Relaxed point defects in ZnMoN2 (P63mc)

Each is one defect in a periodic cell, named by the atoms that it adds and removes. Nearby atoms may have rearranged, and its site needn't be the most stable one. Unless it was free, the lattice is the bulk crystal's, which may come from another functional.

One interstitial Li atom (LiMo18N36Zn18), relaxed in r2SCAN with the lattice free:
73
Lattice="4.376 7.5795 0 4.376 -7.5795 0 0 0 -11.4751" pbc="T T T"
Zn 4.378 -5.718 -11.425
Zn 1.615 -0.932 -11.425
Zn 7.141 -0.932 -11.425
N 4.378 -4.188 -10.154
N 2.939 -1.697 -10.154
N 5.816 -1.697 -10.154
N 1.461 0.841 -10.19
N 4.378 0.837 -10.182
N 7.294 0.841 -10.19
N 2.915 3.37 -10.182
N 5.84 3.37 -10.182
N 4.378 5.893 -10.19
Mo 4.378 -5.9 -8.836
Mo 2.916 -3.371 -8.828
Mo 5.839 -3.371 -8.828
Mo 1.457 -0.841 -8.836
Mo 4.378 -0.84 -8.828
Mo 7.298 -0.841 -8.836
Mo 2.918 1.683 -8.846
Mo 5.837 1.683 -8.846
Mo 4.378 4.211 -8.846
N 4.378 -4.216 -7.618
N 2.915 -1.683 -7.618
N 5.84 -1.683 -7.618
N 1.46 0.841 -7.631
N 4.378 0.844 -7.629
N 7.295 0.841 -7.631
N 2.921 3.366 -7.629
N 5.834 3.366 -7.629
N 4.378 5.895 -7.631
Zn 1.458 0.84 -5.751
Zn 7.298 0.84 -5.751
Zn 4.378 5.897 -5.751
Zn 4.378 -4.214 -5.738
Zn 2.918 -1.685 -5.738
Zn 5.838 -1.685 -5.738
Zn 4.378 0.836 -5.747
Zn 2.914 3.37 -5.747
Zn 5.841 3.37 -5.747
N 2.922 1.685 -4.453
N 5.833 1.685 -4.453
N 4.378 4.206 -4.453
N 4.378 -5.893 -4.445
N 2.922 -3.368 -4.439
N 5.833 -3.368 -4.439
N 1.463 -0.845 -4.445
N 4.378 -0.847 -4.439
N 7.292 -0.845 -4.445
Mo 4.378 -4.208 -3.103
Mo 2.923 -1.688 -3.103
Mo 5.833 -1.688 -3.103
Mo 4.378 0.843 -3.112
Mo 1.478 0.851 -3.125
Mo 7.277 0.851 -3.125
Mo 2.921 3.366 -3.112
Mo 5.834 3.366 -3.112
Mo 4.378 5.873 -3.125
N 4.378 -5.873 -1.872
N 2.92 -3.369 -1.891
N 5.836 -3.369 -1.891
N 1.48 -0.855 -1.872
N 7.275 -0.855 -1.872
N 4.378 -0.844 -1.891
N 2.924 1.686 -1.899
N 5.831 1.686 -1.899
N 4.378 4.204 -1.899
Li 0.002 -0.001 -1.239
Zn 2.901 -3.38 -0.001
Zn 5.854 -3.38 -0.001
Zn 4.378 -0.823 -0.001
Zn 2.914 1.68 -0.007
Zn 5.842 1.68 -0.007
Zn 4.378 4.216 -0.007
